Relaxed structures from a DFT study of a free-standing (011) film of 8 cation layers cut from polar orthorhombic (Pca21) Hf0.5Zr0.5O2; polar axis c, Hf and Zr in alternate planes, at -1.5% biaxial strain, with 1 × (OH⁻ added on the positive face and H⁺ added on the negative face) per 36 Å² cell

They can include metastable forms, forms that only their symmetry keeps from distorting, and reference structures, such as a clean host or a free molecule. Many lattices were held, and may come from another functional. Learned potentials proposed many of the starting structures, and made any amorphous part.

A film (2 H, 8 Hf, 33 O and 8 Zr atoms), relaxed in r2SCAN+rVV10:
51
Lattice="5.1694 0 0 0.0179 7.0347 0 0 0 30" pbc="T T F"
H 4.6 0 7.002
O 5.037 6.62 7.755
O 3.932 1.749 9.506
Hf 0.076 0.179 9.598
O 1.306 1.816 9.576
O 3.44 4.373 10.048
O 0.847 5.257 10.001
Zr 5.168 3.382 10.101
Hf 2.69 1.684 11.154
O 3.872 6.889 11.169
Zr 2.399 5.34 11.401
O 1.25 0.208 11.529
O 1.581 3.355 11.819
O 4.371 2.662 11.876
O 3.81 5.091 13.064
Zr 4.955 7.016 13.103
O 3.116 0.97 13.389
Hf 0.14 3.594 13.43
O 1.236 5.411 13.361
O 0.602 1.593 14.012
O 3.895 3.353 14.926
Hf 2.738 5.213 14.936
Zr 2.398 1.738 15.106
O 1.333 3.657 15.202
O 4.473 6.35 15.193
O 1.875 6.824 15.787
O 3.761 1.582 16.746
Zr 4.955 3.424 16.838
Hf 0.105 0.024 16.914
O 1.178 1.862 17.025
O 3.179 4.581 16.984
O 0.601 5.109 17.568
O 3.903 6.844 18.507
Hf 2.692 1.683 18.586
Zr 2.374 5.245 18.707
O 1.305 0.1 18.822
O 4.407 2.867 18.882
O 1.796 3.316 19.378
Zr 4.965 6.92 20.346
O 3.739 5.1 20.363
O 3.192 1.063 20.575
Hf 0.056 3.526 20.722
O 1.176 5.362 20.665
O 0.618 1.559 21.139
Hf 2.649 5.126 22.14
Zr 2.333 1.705 22.238
O 3.801 3.286 22.223
O 4.474 6.322 22.408
O 1.359 3.581 22.491
H 0.087 6.448 22.975
O 1.978 6.883 22.998

A film (2 H, 8 Hf, 33 O and 8 Zr atoms), relaxed in r2SCAN+rVV10:
51
Lattice="5.1694 0 0 0.0179 7.0347 0 0 0 29.9" pbc="T T F"
H 0.253 6.14 6.99
O 5.101 6.757 7.643
O 3.958 1.781 9.429
Hf 0.112 0.213 9.504
O 1.337 1.853 9.492
O 3.47 4.411 9.941
O 0.878 5.276 9.893
Zr 0.023 3.403 10.021
Hf 2.714 1.706 11.067
O 3.893 6.912 11.077
Zr 2.426 5.362 11.299
O 1.264 0.228 11.418
O 1.605 3.383 11.73
O 4.386 2.697 11.794
Zr 4.958 0.006 13.008
O 3.834 5.119 12.973
O 3.135 0.991 13.296
Hf 0.165 3.625 13.341
O 1.26 5.443 13.268
O 0.626 1.62 13.916
O 3.918 3.38 14.834
Hf 2.761 5.241 14.843
Zr 2.421 1.764 15.014
O 1.357 3.685 15.112
O 4.497 6.377 15.101
O 1.899 6.852 15.697
O 3.786 1.609 16.655
Zr 4.98 3.453 16.747
Hf 0.129 0.051 16.823
O 1.202 1.89 16.933
O 3.204 4.609 16.893
O 0.626 5.137 17.478
O 3.928 6.872 18.417
Hf 2.718 1.711 18.495
Zr 2.4 5.272 18.618
O 1.332 0.128 18.732
O 4.432 2.895 18.791
O 1.823 3.344 19.29
O 3.765 5.129 20.273
Zr 4.992 6.949 20.253
O 3.217 1.09 20.484
Hf 0.082 3.555 20.632
O 1.203 5.39 20.574
O 0.642 1.588 21.05
Zr 2.357 1.734 22.146
O 3.825 3.315 22.131
Hf 2.674 5.156 22.051
O 4.501 6.348 22.315
O 1.383 3.611 22.402
H 0.109 6.478 22.888
O 2.006 6.913 22.91

A film (2 H, 8 Hf, 33 O and 8 Zr atoms), relaxed in r2SCAN+rVV10:
51
Lattice="5.1694 0 0 0.0179 7.0347 0 0 0 30.1" pbc="T T F"
H 4.605 0.004 7.002
O 5.046 6.625 7.754
O 3.947 1.757 9.501
Hf 0.091 0.186 9.595
O 1.321 1.823 9.574
O 3.457 4.384 10.041
O 0.865 5.265 9.995
Zr 0.013 3.391 10.094
Hf 2.706 1.691 11.15
O 3.889 6.896 11.166
Zr 2.415 5.348 11.396
O 1.267 0.215 11.525
O 1.598 3.363 11.814
O 4.385 2.674 11.87
O 3.827 5.1 13.062
Zr 4.973 7.02 13.1
O 3.134 0.974 13.382
Hf 0.157 3.603 13.425
O 1.253 5.419 13.356
O 0.62 1.602 14.001
O 3.911 3.36 14.922
Hf 2.757 5.223 14.933
Zr 2.413 1.741 15.095
O 1.353 3.664 15.197
O 4.493 6.355 15.196
O 1.888 6.83 15.786
O 3.782 1.577 16.73
Zr 4.976 3.431 16.828
Hf 0.124 0.026 16.93
O 1.196 1.865 17.011
O 3.201 4.598 16.985
O 0.622 5.115 17.562
O 3.922 6.854 18.539
Hf 2.712 1.688 18.552
Zr 2.387 5.265 18.698
O 1.335 0.1 18.834
O 4.453 2.859 18.848
O 1.821 3.336 19.35
O 3.788 5.03 20.337
Zr 4.931 6.908 20.426
O 3.253 1.21 20.529
Hf 0.137 3.466 20.687
O 1.196 5.357 20.741
O 0.725 1.515 21.147
Hf 2.76 5.077 22.114
Zr 2.459 1.683 22.243
O 3.905 3.301 22.257
O 4.172 6.576 22.366
O 1.462 3.476 22.479
H 0.762 6.736 23.098
O 1.744 6.813 23.094
